Relaxed structures: amorphous Sn46In27Hf16Ga11 oxide

A learned potential made each cell by melting and quenching, and DFT then relaxed it at 0 K.

A cell of the glass, with its volume free (Ga4Hf6In10O65Sn16), relaxed in r2SCAN+rVV10:
101
Lattice="10.89 0 0 0 10.89 0 0 0 10.89" pbc="T T T"
Hf 7.358 5.672 0.015
O 4.333 10.47 0.051
O 1.836 1.341 0.243
In 3.934 6.595 0.414
Sn 0.602 8.031 0.508
Sn 6.91 2.682 0.702
Sn 5.804 9.175 0.658
Sn 3.971 1.422 0.77
In 8.826 10.483 0.878
O 3.216 3.336 1.058
O 9.606 8.536 1.095
O 0.095 3.669 1.442
O 6.909 7.482 1.356
O 8.922 5.743 1.484
O 6.351 4.581 1.603
O 1.05 6.426 1.748
O 4.479 8.161 1.874
O 10.205 0.56 2.014
O 5.378 2.195 2.004
O 6.972 10.282 1.981
In 1.352 0.256 2.121
O 3.644 5.651 2.233
O 7.995 2.583 2.436
O 1.082 9.088 2.405
O 3.43 0.328 2.503
Ga 4.456 3.902 2.472
Ga 10.599 5.206 2.483
Sn 8.583 7.477 2.509
In 10.041 2.328 3.085
O 1.317 1.917 3.419
Sn 7.536 4.366 3.353
Sn 2.248 6.4 3.475
In 5.423 7.147 3.46
O 10.182 6.896 3.611
O 9.51 4.303 3.743
O 8.87 9.146 3.705
O 5.458 4.971 3.815
Ga 7.272 10.276 3.84
O 1.265 4.761 3.931
O 7.511 6.438 4.015
O 3.899 2.969 4.122
Sn 10.873 8.709 4.061
Sn 3.908 0.945 4.321
O 6.212 8.854 4.55
O 5.789 0.499 4.846
O 3.817 6.795 4.821
O 1.545 7.732 4.845
O 8.286 0.587 4.899
Hf 1.499 3.082 5.095
O 7.08 3.67 5.198
O 10.477 2.141 5.284
O 0.369 10.216 5.308
O 3.651 10.026 5.507
Sn 5.029 4.277 5.649
O 2.625 1.459 5.844
In 7.009 1.832 6.073
O 3.068 4.302 6.12
Sn 9.816 0.484 6.214
In 7.893 6.477 6.159
Hf 5.62 9.583 6.353
Hf 2.777 7.362 6.569
O 6.028 5.699 6.729
Sn 2.04 10.587 6.66
O 5.306 2.75 6.927
O 9.535 7.353 7.014
O 0.837 3.425 7.079
O 1.274 6.125 7.131
O 6.856 8.174 7.205
O 4.398 8.382 7.391
O 8.636 10.192 7.393
O 0.443 0.526 7.613
O 8.714 1.862 7.584
O 1.83 8.825 7.589
O 6.096 0.288 7.667
O 9.301 4.743 7.866
Ga 10.111 3.117 7.996
Sn 2.327 4.541 7.993
O 3.67 6.091 8.047
Sn 10.591 6.149 8.308
In 4.373 1.763 8.443
Hf 5.575 6.874 8.426
O 2.977 0.201 8.457
In 8.668 8.496 8.674
Hf 7.766 0.442 8.956
O 2.885 3.085 9.215
O 7.547 6.776 9.241
In 3.118 9.242 9.518
Sn 0.562 0.517 9.618
O 10.846 2.433 9.623
O 1.04 4.997 9.579
O 10.366 7.537 9.686
O 9.643 10.549 9.739
O 4.921 8.173 9.961
O 7.261 9.644 10.064
O 5.391 1.979 10.239
O 5.406 5.661 10.186
O 7.79 3.896 10.289
O 2.314 7.497 10.458
O 1.272 9.82 10.596
O 7.968 1.241 10.772
Sn 1.404 3.409 10.869

A cell of the glass, with its volume free (Ga4Hf5In10O65Sn17), relaxed in r2SCAN+rVV10:
101
Lattice="10.8806 0 0 0 10.8806 0 0 0 10.8806" pbc="T T T"
Sn 1.241 4.236 0.018
O 0.008 2.577 0.139
O 3.021 5.23 0.123
Ga 6.431 2.074 0.364
O 7.845 3.301 0.391
O 4.649 10.421 0.382
O 1.569 0.015 0.533
O 1.507 7.794 0.51
Sn 2.87 9.346 0.507
O 8.28 5.92 0.685
O 6.618 8.089 0.738
Hf 4.002 3.843 1.318
O 0.076 5.142 1.298
O 2.172 2.95 1.44
O 7.088 0.848 1.58
In 6.433 6.235 1.727
O 9.71 8.037 1.761
O 10.2 0.023 1.892
Sn 0.801 1.488 1.882
In 9.11 4.27 1.862
In 6.179 9.834 1.869
O 5.652 2.942 1.979
Sn 0.471 6.895 2.206
O 3.417 8.854 2.297
O 4.793 5.37 2.597
O 9.894 2.486 2.67
O 2.065 6.12 2.955
Sn 8.426 1.115 3.081
O 7.86 9.998 3.207
O 2.101 0.583 3.34
O 7.464 4.701 3.265
Sn 9.792 9.394 3.299
O 6.855 7.431 3.414
O 0.872 8.693 3.411
O 3.525 3.644 3.563
O 10.138 5.707 3.56
Hf 5.766 3.49 3.843
O 5.114 9.876 3.838
Hf 2.689 9.502 3.955
Hf 3.421 5.688 4.205
O 9.751 0.21 4.437
O 4.773 1.741 4.409
O 7.243 2.094 4.484
In 8.302 6.276 4.514
Sn 2.86 2.068 4.738
O 0.962 2.591 4.712
O 3.749 7.684 4.81
Sn 5.707 8.169 4.808
O 9.345 8.179 4.839
In 0.079 4.517 5.133
O 5.154 4.881 5.301
In 5.416 0.253 5.626
O 9.411 3.097 5.612
O 2.147 5.148 5.662
O 3.193 10.735 5.718
In 10.555 1.333 5.882
O 6.836 6.862 6.055
O 9.436 5.75 6.164
O 0.8 9.764 6.196
O 6.018 9.313 6.386
Sn 7.763 2.628 6.571
Sn 10.168 8.546 6.568
O 3.186 2.572 6.734
O 6.018 1.716 6.965
Ga 5.749 5.371 6.973
O 8.765 1.042 7.228
O 0.416 4.056 7.302
Sn 2.417 4.314 7.516
O 0.22 7.139 7.545
Sn 2.195 10.553 7.515
O 0.909 1.214 7.568
O 7.062 4.226 7.613
Ga 6.946 8.037 7.629
O 8.594 9.1 7.591
Sn 9.901 5.443 8.043
O 4.387 4.453 8.193
O 5.538 6.811 8.163
O 3.951 0.121 8.455
In 4.7 2.205 8.534
O 2.579 6.278 8.463
O 9.247 3.639 8.792
O 8.262 6.55 8.932
O 6.555 9.337 8.94
Hf 8.055 10.822 8.891
Sn 10.819 2.34 8.98
O 1.723 9.372 9.072
O 1.876 3.214 9.246
Sn 1.136 7.417 9.37
O 9.927 0.616 9.452
O 6.67 1.22 9.539
Ga 4.939 9.787 9.536
Sn 4.257 6.18 9.595
O 0.247 5.587 9.663
In 7.492 4.683 9.8
O 10.256 8.249 9.9
O 3.96 8.189 10.045
O 4.709 2.688 10.573
O 8.437 9.826 10.659
O 5.646 5.323 10.768
Sn 8.485 7.796 10.787
In 10.576 10.091 10.824

A cell of the glass, with its volume free (Ga4Hf6In10O67Sn17), relaxed in r2SCAN+rVV10:
104
Lattice="11.0423 0 0 0 11.0423 0 0 0 11.0423" pbc="T T T"
O 7.543 1.453 0.238
Hf 0.34 2.533 0.211
In 9.413 0.13 0.333
In 4.441 9.884 0.351
In 5.141 6.102 0.496
O 3.757 7.791 0.513
O 2.514 2.726 0.917
O 5.316 2.946 0.953
Hf 7.504 3.29 0.952
O 0.392 0.614 1.099
O 9.638 3.522 1.095
O 9.39 8.806 1.233
O 6.411 10.179 1.209
O 6.717 5.222 1.507
Sn 2.182 7.084 1.803
O 3.519 5.549 1.851
O 4.028 0.009 2.049
Ga 4.784 1.689 2.191
O 0.819 8.449 2.266
O 9.12 0.534 2.43
O 0.958 5.438 2.361
Sn 2.434 3.943 2.526
O 0.587 2.89 2.677
O 9.1 6.256 2.661
Sn 10.185 4.497 2.814
Hf 7.338 10.718 2.849
O 6.477 1.558 2.998
Sn 0.198 0.804 3.061
Sn 9.889 8.111 3.09
O 8.205 3.75 3.232
O 3.698 2.577 3.398
Sn 7.09 5.599 3.409
O 3.062 8.11 3.571
O 5.724 7.059 3.724
O 1.995 0 3.845
O 8.233 8.997 3.883
O 10.628 9.992 3.878
In 3.995 10.059 3.869
Ga 1.309 9.059 4.01
O 5.89 4.2 4.339
O 6.002 9.949 4.298
O 2.769 4.73 4.427
O 0.124 7.5 4.588
Sn 7.217 2.611 4.679
O 10.28 4.678 4.849
O 10.847 1.343 4.947
O 7.859 0.661 5.007
O 7.927 6.448 5.103
In 3.929 6.675 5.089
Sn 6.797 8.221 5.135
Sn 4.151 3.311 5.266
Hf 9.652 10.976 5.573
In 1.08 4.938 5.702
Ga 2.245 0.308 5.782
O 5.611 2.057 5.772
O 1.725 9.439 5.773
O 4.031 10.786 5.853
O 2.591 2.25 6.012
O 2.148 6.656 6.225
O 8.176 3.371 6.291
O 5.243 7.777 6.299
In 5.994 0.141 6.489
O 4.346 4.924 6.522
Hf 8.881 5.252 6.455
O 10.026 9.173 6.547
Sn 0.605 7.965 6.582
O 7.19 9.397 6.914
O 10.634 6.225 7.193
O 1.364 0.528 7.428
O 9.452 0.594 7.441
O 0.902 3.83 7.487
O 7.5 6.185 7.688
Ga 1.892 2.309 7.855
O 6.795 1.212 8.237
Sn 3.652 5.14 8.348
In 6.051 7.966 8.331
In 8.976 9.689 8.269
In 8.653 2.312 8.371
O 9.332 4.36 8.371
O 1.229 8.691 8.385
O 3.493 3.077 8.52
O 4.186 7.085 8.714
O 1.926 6.037 8.832
Sn 0.139 5.09 8.956
O 9.037 7.819 9.183
Sn 1.273 10.698 9.219
O 5.457 9.659 9.438
Hf 8.09 5.845 9.568
Sn 2.582 7.829 9.63
O 1.659 1.568 9.73
Sn 6.48 0.3 10
O 9.973 1.816 10.006
O 10.668 9.936 10.014
O 8.132 10.291 10.004
O 7.455 4.029 10.196
O 4.352 4.734 10.184
O 6.531 6.906 10.203
O 2.703 9.767 10.207
O 4.597 0.907 10.403
O 1.032 4.099 10.363
Sn 3.876 2.762 10.506
O 9.992 5.957 10.456
Sn 10.304 7.989 10.724
O 1.181 7.369 11.017

A cell of the glass, with its volume free (Ga4Hf6In10O67Sn17), relaxed in r2SCAN+rVV10:
104
Lattice="10.984 0 0 0 10.984 0 0 0 10.984" pbc="T T T"
Sn 3.702 8.331 0.051
Sn 6.261 10.475 0.208
O 4.465 6.386 0.303
O 10.874 1.033 0.374
In 0.09 3.136 0.504
Sn 9.092 8.389 0.752
Hf 2.253 0.611 0.894
O 7.049 5.011 0.863
O 3.992 10.217 1.024
In 6.083 3.199 1.106
O 10.343 6.85 1.134
O 5.871 1.183 1.183
O 1.526 5.252 1.212
O 3.932 3.889 1.28
O 7.45 7.413 1.597
Ga 3.412 5.817 1.828
O 1.408 2.356 1.897
O 3.017 7.71 1.878
O 1.178 10.308 1.902
O 9.859 3.854 2.013
Ga 10.507 0.274 2.081
O 6.455 9.867 2.19
O 8.789 1.342 2.381
O 9.481 9.655 2.386
O 3.476 1.322 2.468
Sn 4.918 0.068 2.793
In 10.844 5.592 2.823
Sn 7.03 5.765 2.814
O 6.752 3.715 3.001
Sn 2.734 3.122 3.141
In 1.758 8.702 3.107
O 5.068 6.156 3.163
Sn 7.953 10.726 3.191
Ga 9.693 2.748 3.544
O 2.603 5.148 3.515
O 10.809 1.163 3.746
O 6.409 1.065 3.944
O 8.662 5.989 3.88
O 0.432 7.31 3.851
O 4.261 3.524 4.483
O 10.656 4.237 4.479
O 4.757 10.082 4.482
O 2.159 10.262 4.453
Sn 6.289 2.99 4.815
O 2.053 2.244 4.868
Hf 4.114 5.778 4.921
O 2.899 7.699 4.945
O 7.668 9.906 4.936
O 8.37 3.021 5.095
O 6.208 5.031 5.246
Hf 0.82 0.54 5.378
Sn 9.208 5.12 5.627
O 10.942 9.568 5.568
Ga 6.14 10.932 5.683
Sn 0.839 7.612 5.812
Hf 3.37 9.528 5.926
O 5.196 1.705 6.082
O 10.078 0.991 6.379
Hf 3.398 2.636 6.366
O 10.068 6.851 6.358
In 9.044 10.031 6.506
O 4.832 6.901 6.557
O 2.561 0.385 6.74
O 1.753 5.899 6.669
O 7.447 0.657 6.932
O 4.145 4.484 6.872
O 5.05 9.997 6.89
Sn 8.768 2.284 7.16
O 9.903 3.948 7.163
O 8.026 5.821 7.199
Sn 6.114 5.265 7.272
O 1.905 8.594 7.298
O 6.899 3.339 7.358
O 7.602 8.57 7.447
O 1.624 2.725 7.527
In 0.738 4.549 7.965
In 3.283 6.618 8.016
Sn 9.04 7.34 8.162
O 9.946 9.188 8.204
O 3.921 2.133 8.441
In 5.832 8.849 8.394
In 6.073 1.728 8.458
O 0.394 0.151 8.591
Sn 2.141 1.078 8.664
O 10.971 6.934 8.901
O 5.793 6.217 8.972
O 3.905 8.334 8.99
O 8.556 1.761 9.102
Hf 0.851 9.115 9.114
O 2.557 5.101 9.344
O 5.811 10.883 9.34
In 9.64 0.149 9.823
O 10.909 4.445 9.943
O 5.591 3.262 10.039
O 2.347 10.502 10.035
Sn 3.647 3.633 10.138
O 8.309 7.273 10.065
O 2.208 2.226 10.424
O 1.865 7.774 10.373
Sn 0.639 6.209 10.69
O 5.801 8.569 10.674
O 10.594 9.278 10.703
Sn 6.497 6.611 10.818
O 8.187 10.13 10.973

A cell of the glass, with its volume free (Ga4Hf6In10O67Sn17), relaxed in r2SCAN+rVV10:
104
Lattice="10.9346 0 0 0 10.9346 0 0 0 10.9346" pbc="T T T"
Sn 4.923 8.525 0.073
Sn 6.757 5.904 0.166
Sn 8.579 9.141 0.175
O 8.456 6.995 0.256
O 3.321 7.105 0.497
O 4.097 10.308 0.48
O 4.978 4.721 0.565
O 10.657 2.792 0.683
O 9.998 10.827 0.728
O 10.362 8.415 1.051
O 3.731 2.179 1.345
Sn 1.788 2.747 1.374
O 5.843 7.484 1.518
Sn 0.718 9.846 1.506
Sn 10.125 6.52 1.571
O 7.942 2.303 1.803
Hf 6.022 3.107 1.761
O 7.618 9.782 1.838
O 7.147 4.919 1.858
O 1.479 0.711 2.008
Sn 3.786 5.652 1.974
Ga 9.643 2.953 2.274
O 2.146 4.614 2.272
In 3.866 0.094 2.44
O 2.382 9.196 2.468
O 9.635 4.816 2.643
O 8.664 7.406 2.923
In 7.675 0.574 3.027
Ga 6.765 8.506 2.978
O 5.603 1.524 3.056
O 0.58 2.876 3.084
O 4.79 4.138 3.155
O 0.492 6.667 3.167
O 3.289 6.806 3.577
O 0.091 9.666 3.603
O 9.473 1.557 3.745
Sn 7.854 5.684 3.682
O 5.219 9.607 3.661
In 0.582 0.929 3.911
Hf 1.65 8.084 3.969
O 3.025 1.055 4.142
O 6.342 6.978 4.085
In 1.062 4.611 4.158
O 7.485 3.871 4.321
O 7.676 9.598 4.441
Hf 4.51 2.719 4.572
In 9.463 8.464 4.738
In 4.605 7.767 4.862
O 7.263 1.235 5.103
O 2.751 3.498 5.127
O 2.875 9.1 5.32
Hf 8.626 2.673 5.397
O 8.898 6.444 5.352
O 10.597 3.314 5.608
O 0.422 8.015 5.724
Sn 6.377 10.521 5.749
Sn 3.073 0.049 5.911
O 1.038 0.664 5.931
O 1.599 5.693 5.873
O 4.832 0.901 5.999
O 5.048 3.902 6.112
O 5.477 8.88 6.493
O 9.553 9.765 6.453
O 4.08 6.508 6.678
Sn 3.078 4.649 6.873
O 8.09 4.051 6.993
O 9.178 1.628 7.093
Ga 8.606 5.868 7.057
In 0.604 9.654 7.141
Sn 0.292 2.176 7.174
Ga 0.679 6.673 7.158
O 6.771 6.289 7.424
Sn 6.141 4.289 7.738
O 2.479 10.479 7.741
O 6.908 10.698 7.713
O 1.841 3.258 7.795
O 10.202 5.733 7.939
Hf 5.191 7.528 7.915
Sn 8.874 10.724 8.037
O 6.499 2.366 8.265
O 10.897 0.39 8.45
O 0.861 8.08 8.389
O 2.049 5.908 8.528
O 4.333 4.43 8.575
In 8.396 3.02 8.927
O 10.453 2.945 9.022
O 4.264 1.036 9.183
O 3.812 8.632 9.219
O 9.147 9.189 9.25
Hf 6.215 0.739 9.528
In 0.732 4.566 9.467
O 7.287 4.641 9.597
O 8.478 1.046 9.739
Sn 2.859 10.652 9.723
O 5.791 7.084 9.809
Sn 1.877 7.417 9.998
In 4.053 3.027 10.16
Sn 10.591 1.226 10.324
O 6.538 9.76 10.346
O 1.668 1.202 10.387
O 1.563 9.357 10.617
O 2.232 3.828 10.664
O 5.981 2.203 10.893
O 0.463 6.146 10.896

A cell of the glass, with its volume free (Ga4Hf6In10O67Sn17), relaxed in r2SCAN+rVV10:
104
Lattice="10.9629 0 0 0 10.9629 0 0 0 10.9629" pbc="T T T"
O 8.891 5.912 0.018
Sn 10.167 9.664 0.328
O 6.451 0.884 0.43
O 4.607 3.185 0.425
O 6.566 4.924 0.393
Hf 7.338 7.266 0.355
In 2.087 8.271 0.365
O 1.1 10.235 0.457
O 10.91 1.981 0.613
O 3.498 0.934 0.831
Hf 4.346 5.212 0.814
O 5.302 7.061 0.752
O 3.874 9.239 0.849
O 8.892 8.332 1.017
O 8.922 0.219 1.145
O 2.525 6.339 1.111
In 1.088 4.904 1.579
O 6.502 9.247 1.698
Ga 3.784 2.318 2.039
Ga 7.422 4.759 2.008
Sn 9.746 1.907 2.198
Sn 6.805 0.124 2.301
O 8.935 3.816 2.317
O 3.209 4.15 2.42
In 4.805 8.381 2.54
O 10.893 8.903 2.468
O 7.769 6.514 2.636
Ga 9.48 7.562 2.627
O 5.284 1.503 2.876
O 0.373 3.356 2.922
O 10.611 6.052 2.9
O 7.991 1.531 3.14
O 5.895 4.605 3.106
O 10.817 0.678 3.493
O 2.654 1.516 3.471
O 3.832 6.717 3.514
O 3.398 9.508 3.79
O 8.772 8.816 4.024
Sn 9.927 4.532 4.054
In 6.559 2.733 4.171
Sn 10.518 9.804 4.24
O 5.951 8.002 4.308
O 6.341 10.674 4.306
Hf 3.616 4.765 4.389
In 4.165 0.435 4.471
Sn 1.041 2.08 4.545
Hf 6.695 6.191 4.673
O 7.973 4.479 4.824
Sn 2.757 7.951 4.821
O 4.575 3.007 5.037
Ga 7.195 9.159 5.03
O 10.085 2.768 5.1
O 1.964 3.717 5.225
O 2.187 6.096 5.225
O 0.757 8.433 5.168
O 5.158 5.455 5.661
O 10.315 5.297 5.905
O 1.132 0.938 6.168
O 6.948 2.176 6.163
O 7.594 7.085 6.18
O 9.98 10.015 6.245
O 4.305 0.245 6.502
Sn 1.188 5.016 6.623
In 8.751 3.538 6.712
O 3.045 8.404 6.717
In 5.376 3.655 6.894
O 7.245 9.641 6.852
Sn 0.073 8.379 7.126
In 6.243 0.446 7.216
O 3.193 4.955 7.385
Hf 10.754 0.542 7.564
O 7.102 4.27 7.843
O 0.894 6.662 7.946
In 3.094 10.233 7.943
O 9.545 2.107 7.997
Sn 7.329 7.924 7.996
O 1.067 3.687 8.141
In 3.554 6.875 8.109
O 0.969 9.841 8.113
O 9.441 7.779 8.259
O 5.314 7.932 8.28
O 4.57 2.874 8.622
O 9.583 4.698 8.669
O 6.732 1.523 8.932
Sn 2.89 3.795 9.078
O 5.043 10.554 9.118
O 2.987 0.978 9.242
O 0.516 1.283 9.259
O 7.145 6.47 9.366
O 3.081 8.445 9.451
O 9.411 10.534 9.539
Sn 10.345 6.403 9.59
Hf 10.698 3.121 9.7
Sn 7.754 4.58 9.693
O 3.777 5.433 9.881
O 7.069 8.855 10.006
Sn 4.855 1.431 10.146
Sn 8.114 0.93 10.211
Sn 5.008 8.856 10.164
O 8.678 2.88 10.5
O 0.171 7.966 10.549
O 0.328 4.947 10.607
O 1.911 3.115 10.666
Sn 1.74 1.048 10.84
